Relaxed structures from a DFT study of these cases:
- HfI4 adsorbed on a full inhibitor layer of acetylacetone (enol) (bound by Hacac → C5H7O2* + ½ H2; 2.7 per nm²) on bare Cu(111)
- the reaction [C5H7O2]* + HfI4 → I* + [C5H7O2]HfI3* at a full inhibitor layer of acetylacetone (enol) (bound by Hacac → C5H7O2* + ½ H2; 2.7 per nm²) on bare Cu(111)
- the reaction HfI4 → HfI3* + I* at a full inhibitor layer of acetylacetone (enol) (bound by Hacac → C5H7O2* + ½ H2; 2.7 per nm²) on bare Cu(111)
- the reaction HfI4 → HfI4* (between the inhibitors) at a full inhibitor layer of acetylacetone (enol) (bound by Hacac → C5H7O2* + ½ H2; 2.7 per nm²) on bare Cu(111)
- HfI4 adsorbed on a full inhibitor layer of acetylacetone (enol) (bound by Hacac → C5H7O2* + ½ H2; 2.7 per nm²), less one molecule per cell, on bare Cu(111)

They can include metastable forms and reference structures, such as a clean host or a free molecule. Learned potentials proposed many of the starting structures, and made any amorphous part.

A slab (C20Cu108H28HfI4O8), relaxed in r2SCAN+rVV10 with the first 54 atoms held:
169
Lattice="13.0813 0 0 -6.5407 11.3288 0 0 0 30" pbc="T T F"
Cu 2.907 0 6
Cu 7.267 0 6
Cu 11.628 0 6
Cu 0.727 1.259 6
Cu 5.087 1.259 6
Cu 9.448 1.259 6
Cu -1.454 2.518 6
Cu 2.907 2.518 6
Cu 7.267 2.518 6
Cu 0.727 3.776 6
Cu 5.087 3.776 6
Cu 9.448 3.776 6
Cu -1.454 5.035 6
Cu 2.907 5.035 6
Cu 7.267 5.035 6
Cu -3.634 6.294 6
Cu 0.727 6.294 6
Cu 5.087 6.294 6
Cu -1.454 7.553 6
Cu 2.907 7.553 6
Cu 7.267 7.553 6
Cu -3.634 8.811 6
Cu 0.727 8.811 6
Cu 5.087 8.811 6
Cu -5.814 10.07 6
Cu -1.453 10.07 6
Cu 2.907 10.07 6
Cu 1.454 0 8.056
Cu 5.814 0 8.056
Cu 10.174 0 8.056
Cu -0.727 1.259 8.056
Cu 3.634 1.259 8.056
Cu 7.994 1.259 8.056
Cu 1.454 2.518 8.056
Cu 5.814 2.518 8.056
Cu 10.174 2.518 8.056
Cu -0.727 3.776 8.056
Cu 3.634 3.776 8.056
Cu 7.994 3.776 8.056
Cu -2.907 5.035 8.056
Cu 1.454 5.035 8.056
Cu 5.814 5.035 8.056
Cu -0.727 6.294 8.056
Cu 3.634 6.294 8.056
Cu 7.994 6.294 8.056
Cu -2.907 7.553 8.056
Cu 1.454 7.553 8.056
Cu 5.814 7.553 8.056
Cu -5.087 8.811 8.056
Cu -0.727 8.811 8.056
Cu 3.634 8.811 8.056
Cu -2.907 10.07 8.056
Cu 1.454 10.07 8.056
Cu 5.814 10.07 8.056
Cu 2.178 1.244 10.061
Cu 6.538 1.247 10.088
Cu 10.896 1.251 10.147
Cu -0.023 2.503 10.102
Cu 4.358 2.521 10.094
Cu 8.719 2.521 10.108
Cu 2.177 3.779 10.109
Cu 6.526 3.756 10.11
Cu -0.015 5.018 10.08
Cu 4.356 5.023 10.106
Cu 8.733 5.017 10.106
Cu 2.196 6.285 10.115
Cu 6.525 6.291 10.076
Cu -0.013 7.549 10.091
Cu 4.339 7.545 10.115
Cu 8.725 7.519 10.109
Cu -2.185 8.803 10.099
Cu 2.165 8.777 10.122
Cu 6.535 8.799 10.075
Cu -0.018 10.045 10.087
Cu -4.37 10.052 10.078
Cu 4.364 10.072 10.104
Cu -2.182 11.303 10.1
Cu 2.174 11.316 10.082
Cu 6.517 11.314 10.099
Cu 10.895 3.749 10.162
Cu -2.182 6.281 10.151
Cu 0.768 1.205 12.077
Cu 5.05 1.239 12.108
Cu 9.39 1.173 12.104
Cu 2.886 2.464 12.095
Cu 7.176 2.488 12.139
Cu 0.765 3.743 12.108
Cu 7.229 5.054 12.051
Cu 0.721 6.285 12.056
Cu 5.102 6.314 12.113
Cu 7.251 7.553 12.119
Cu -3.673 8.808 12.11
Cu 0.733 8.814 12.146
Cu 5.101 8.804 12.128
Cu 2.906 10.044 12.099
Cu 7.264 10.042 12.115
Cu -3.658 11.302 12.115
Cu 0.684 11.294 12.083
Cu 11.642 2.465 12.211
Cu 5.073 3.732 12.18
Cu 9.41 3.783 12.172
Cu 2.875 5.009 12.166
Cu -1.424 5.073 12.157
Cu -3.653 6.327 12.215
Cu -1.469 7.56 12.165
Cu 2.918 7.557 12.221
Cu -1.501 10.093 12.176
Cu 5.089 11.261 12.218
O 8.668 2.367 13.637
O -0.765 3.85 13.782
O 4.405 4.907 13.777
O 11.511 1.197 13.945
O 9.44 4.983 13.953
O 2.657 7.081 14.132
I -0.668 8.893 14.431
H 4.3 1.829 14.726
H 6.939 4.87 14.681
H -4.713 11.061 14.803
C 8.859 2.281 14.918
C -0.17 3.601 14.899
H 1.581 4.787 14.877
C 4.892 5.33 14.9
H 7.316 8.916 14.897
H 9.021 0.175 14.956
H 2.566 2.043 14.981
H 8.586 7.698 15.012
C 12.146 1.233 15.054
C 9.664 4.619 15.152
C 3.323 7.25 15.197
H 5.639 10.443 15.226
H 5.991 3.547 15.335
H 7.447 0.785 15.435
C 6.123 4.631 15.378
H 0.149 5.658 15.385
H 2.95 9.32 15.411
C 8.524 0.965 15.529
C 3.497 1.767 15.476
C -0.242 2.356 15.53
C 0.663 4.698 15.475
H -2.322 6.415 15.534
C 4.375 6.407 15.613
C 8.049 8.474 15.57
C -4.008 10.773 15.573
C 9.354 3.338 15.659
C 5.557 11.314 15.883
C 3.46 0.383 16.011
C 2.95 8.429 16.046
C -2.82 5.619 16.088
C -4.048 9.47 16.073
H 3.743 2.463 16.281
H 6.418 4.928 16.383
H 7.554 7.986 16.413
H 1.926 8.306 16.41
H 4.579 11.252 16.368
H 0.27 2.254 16.479
H 0.937 4.517 16.514
H 8.79 0.901 16.581
H 4.858 6.647 16.55
H 9.538 3.167 16.712
H 9.482 6.074 16.707
H 6.327 11.287 16.652
H -2.116 5.149 16.775
O 4.362 0.107 16.895
H 3.615 8.574 16.896
O -3.246 9.057 16.992
Hf -1.822 9.927 18.212
I -0.552 7.495 18.4
I 6.943 0.048 18.987
I -3.523 10.294 20.26

A slab (C15Cu108H21HfI4O6), relaxed in r2SCAN+rVV10 with the first 54 atoms held:
155
Lattice="13.0813 0 0 -6.5407 11.3288 0 0 0 25" pbc="T T F"
Cu 2.907 0 6
Cu 7.267 0 6
Cu 11.628 0 6
Cu 0.727 1.259 6
Cu 5.087 1.259 6
Cu 9.448 1.259 6
Cu -1.454 2.518 6
Cu 2.907 2.518 6
Cu 7.267 2.518 6
Cu 0.727 3.776 6
Cu 5.087 3.776 6
Cu 9.448 3.776 6
Cu -1.454 5.035 6
Cu 2.907 5.035 6
Cu 7.267 5.035 6
Cu -3.634 6.294 6
Cu 0.727 6.294 6
Cu 5.087 6.294 6
Cu -1.454 7.553 6
Cu 2.907 7.553 6
Cu 7.267 7.553 6
Cu -3.634 8.811 6
Cu 0.727 8.811 6
Cu 5.087 8.811 6
Cu -5.814 10.07 6
Cu -1.453 10.07 6
Cu 2.907 10.07 6
Cu 1.454 0 8.056
Cu 5.814 0 8.056
Cu 10.174 0 8.056
Cu -0.727 1.259 8.056
Cu 3.634 1.259 8.056
Cu 7.994 1.259 8.056
Cu 1.454 2.518 8.056
Cu 5.814 2.518 8.056
Cu 10.174 2.518 8.056
Cu -0.727 3.776 8.056
Cu 3.634 3.776 8.056
Cu 7.994 3.776 8.056
Cu -2.907 5.035 8.056
Cu 1.454 5.035 8.056
Cu 5.814 5.035 8.056
Cu -0.727 6.294 8.056
Cu 3.634 6.294 8.056
Cu 7.994 6.294 8.056
Cu -2.907 7.553 8.056
Cu 1.454 7.553 8.056
Cu 5.814 7.553 8.056
Cu -5.087 8.811 8.056
Cu -0.727 8.811 8.056
Cu 3.634 8.811 8.056
Cu -2.907 10.07 8.056
Cu 1.454 10.07 8.056
Cu 5.814 10.07 8.056
Cu 2.184 1.236 10.088
Cu 6.534 1.243 10.069
Cu 10.89 1.264 10.12
Cu -0.012 2.507 10.1
Cu 4.358 2.521 10.087
Cu 8.723 2.515 10.122
Cu 2.153 3.754 10.077
Cu 6.528 3.771 10.089
Cu 10.882 3.756 10.134
Cu 0.008 5.014 10.115
Cu 4.361 5.022 10.08
Cu 8.72 5.014 10.127
Cu -2.193 6.284 10.102
Cu 2.158 6.305 10.078
Cu 6.522 6.286 10.083
Cu -0.005 7.528 10.093
Cu 4.358 7.529 10.112
Cu 8.724 7.532 10.127
Cu -2.189 8.802 10.122
Cu 2.178 8.799 10.089
Cu 6.532 8.819 10.126
Cu 4.34 10.047 10.087
Cu -4.376 10.056 10.133
Cu -0.025 10.054 10.1
Cu -2.194 11.31 10.098
Cu 2.188 11.325 10.122
Cu 6.54 11.293 10.101
Cu 2.885 5.025 12.043
Cu 2.896 0.055 12.146
Cu 0.747 1.213 12.069
Cu 5.087 1.268 12.113
Cu 2.921 2.511 12.098
Cu 7.2 2.496 12.08
Cu -1.432 5.032 12.074
Cu 7.204 5.014 12.089
Cu -1.432 7.525 12.125
Cu 2.881 7.505 12.148
Cu 7.23 7.521 12.095
Cu -3.667 8.743 12.149
Cu 0.709 8.816 12.092
Cu 5.058 8.796 12.131
Cu 0.694 11.321 12.103
Cu 5.078 11.311 12.076
Cu 9.42 1.192 12.185
Cu -1.417 2.489 12.164
Cu 0.773 3.734 12.201
Cu 5.054 3.749 12.173
Cu 9.419 3.762 12.205
Cu 0.754 6.257 12.198
Cu 5.06 6.264 12.176
Cu 9.415 6.303 12.194
Cu -1.42 10.074 12.166
Cu 2.881 10.053 12.15
Cu 7.246 10.05 12.248
O -2.932 10.023 13.651
O 9.249 2.368 13.834
O 9.591 5.093 13.886
O -0.351 2.973 13.992
O 7.29 9.77 14.232
Hf 2.588 5.868 14.544
I 3.326 8.854 14.529
H 11.387 0.777 14.639
I 5.493 5.428 14.706
I -0.258 6.658 14.661
O 2.212 3.98 14.892
H 7.389 0.906 14.955
C -0.128 2.185 14.961
C 8.728 2.532 14.991
C -2.884 10.089 14.95
H 5.285 0.081 15.142
C 9.106 4.989 15.065
H -0.794 9.719 15.133
H 8.555 7.028 15.185
H 4.296 2.391 15.281
C -5.323 9.643 15.391
C 11.815 1.36 15.465
C 2.242 2.819 15.485
C -1.542 10.42 15.514
C 8.148 1.315 15.633
C 1.139 2.006 15.574
C 8.692 3.774 15.632
H 8.917 0.542 15.725
H 11.035 2.04 15.815
C 8.983 6.262 15.838
C -3.973 9.871 15.773
C 3.549 2.438 16.083
H -3.096 6.609 16.113
H 1.249 1.132 16.202
H 6.463 8.185 16.23
H 12.108 0.698 16.277
H 5.892 9.82 16.423
C 6.791 9.204 16.459
H 3.49 1.473 16.583
H 7.707 1.516 16.608
H 8.257 3.811 16.621
H -1.528 10.422 16.603
H 8.38 6.156 16.738
H 3.876 3.212 16.782
H -3.768 9.848 16.836
I 2.642 6.271 17.353
H 7.221 9.222 17.459

A slab (C15Cu108H21HfI4O6), relaxed in r2SCAN+rVV10 with the first 54 atoms held:
155
Lattice="13.0813 0 0 -6.5407 11.3288 0 0 0 25" pbc="T T F"
Cu 2.907 0 6
Cu 7.267 0 6
Cu 11.628 0 6
Cu 0.727 1.259 6
Cu 5.087 1.259 6
Cu 9.448 1.259 6
Cu -1.454 2.518 6
Cu 2.907 2.518 6
Cu 7.267 2.518 6
Cu 0.727 3.776 6
Cu 5.087 3.776 6
Cu 9.448 3.776 6
Cu -1.454 5.035 6
Cu 2.907 5.035 6
Cu 7.267 5.035 6
Cu -3.634 6.294 6
Cu 0.727 6.294 6
Cu 5.087 6.294 6
Cu -1.454 7.553 6
Cu 2.907 7.553 6
Cu 7.267 7.553 6
Cu -3.634 8.811 6
Cu 0.727 8.811 6
Cu 5.087 8.811 6
Cu -5.814 10.07 6
Cu -1.453 10.07 6
Cu 2.907 10.07 6
Cu 1.454 0 8.056
Cu 5.814 0 8.056
Cu 10.174 0 8.056
Cu -0.727 1.259 8.056
Cu 3.634 1.259 8.056
Cu 7.994 1.259 8.056
Cu 1.454 2.518 8.056
Cu 5.814 2.518 8.056
Cu 10.174 2.518 8.056
Cu -0.727 3.776 8.056
Cu 3.634 3.776 8.056
Cu 7.994 3.776 8.056
Cu -2.907 5.035 8.056
Cu 1.454 5.035 8.056
Cu 5.814 5.035 8.056
Cu -0.727 6.294 8.056
Cu 3.634 6.294 8.056
Cu 7.994 6.294 8.056
Cu -2.907 7.553 8.056
Cu 1.454 7.553 8.056
Cu 5.814 7.553 8.056
Cu -5.087 8.811 8.056
Cu -0.727 8.811 8.056
Cu 3.634 8.811 8.056
Cu -2.907 10.07 8.056
Cu 1.454 10.07 8.056
Cu 5.814 10.07 8.056
Cu 2.184 1.238 10.089
Cu 6.534 1.242 10.069
Cu 10.89 1.265 10.125
Cu -0.015 2.507 10.101
Cu 4.355 2.518 10.085
Cu 8.721 2.513 10.125
Cu 2.158 3.758 10.074
Cu 6.527 3.767 10.085
Cu 10.881 3.756 10.149
Cu -0.002 5.015 10.101
Cu 4.357 5.023 10.09
Cu 8.723 5.011 10.117
Cu -2.196 6.283 10.105
Cu 2.161 6.304 10.083
Cu 6.518 6.286 10.084
Cu -0.006 7.531 10.097
Cu 4.35 7.524 10.121
Cu 8.723 7.533 10.125
Cu -2.189 8.8 10.123
Cu 2.178 8.798 10.09
Cu 6.539 8.817 10.112
Cu 4.337 10.048 10.087
Cu -4.374 10.057 10.131
Cu -0.023 10.052 10.102
Cu -2.195 11.311 10.097
Cu 2.188 11.322 10.123
Cu 6.54 11.294 10.102
Cu 2.893 0.058 12.148
Cu 0.748 1.218 12.069
Cu 5.083 1.272 12.113
Cu 2.919 2.517 12.101
Cu 7.194 2.499 12.084
Cu -1.431 5.029 12.088
Cu 2.883 5.029 12.068
Cu 7.201 5.01 12.071
Cu -1.435 7.53 12.13
Cu 7.223 7.522 12.093
Cu -3.672 8.744 12.146
Cu 0.716 8.82 12.102
Cu 5.063 8.794 12.102
Cu 0.694 11.327 12.098
Cu 5.077 11.303 12.076
Cu 9.416 1.2 12.189
Cu -1.414 2.486 12.183
Cu 0.772 3.742 12.17
Cu 5.054 3.753 12.164
Cu 9.414 3.754 12.215
Cu 0.754 6.253 12.173
Cu 5.069 6.268 12.198
Cu 9.402 6.303 12.182
Cu 2.88 7.508 12.175
Cu 7.245 10.05 12.243
Cu -1.418 10.077 12.162
Cu 2.897 10.05 12.157
O -2.916 10.021 13.64
O 9.222 2.357 13.878
O 9.43 5.099 13.87
O -0.51 2.849 14.043
O 7.331 9.708 14.24
Hf 2.32 5.826 14.589
I -0.569 6.501 14.577
I 2.837 8.865 14.582
H 10.869 1.176 14.809
I 5.197 5.565 14.797
H 7.504 0.741 14.895
C -0.244 1.987 14.927
O 1.996 3.928 14.927
C -2.849 10.072 14.941
H 5.629 11.299 14.861
C 8.62 2.533 14.994
C 8.894 5.002 15.028
H 5.305 0.084 15.119
H 8.16 6.98 15.104
H -0.752 9.726 15.093
C 11.827 0.934 15.26
H 4.142 2.439 15.336
C -5.277 9.606 15.399
C 2.069 2.768 15.525
C -1.504 10.416 15.488
C 8.057 1.311 15.649
C 1.013 1.895 15.588
C 8.491 3.787 15.597
C 8.691 6.286 15.763
C -3.925 9.836 15.772
H 8.871 0.663 15.988
H -3.416 6.738 15.972
C 3.388 2.446 16.132
H 5.948 8.787 16.086
H 1.173 1.007 16.186
H 11.725 0.819 16.342
H 7.411 1.545 16.494
C 6.843 9.245 16.505
H 3.373 1.477 16.627
H 8.003 3.83 16.561
H -1.475 10.409 16.577
H 8.139 6.159 16.692
H 3.673 3.231 16.838
H -3.715 9.81 16.834
H 6.544 10.151 17.041
H 7.303 8.577 17.234
I 2.206 6.238 17.385
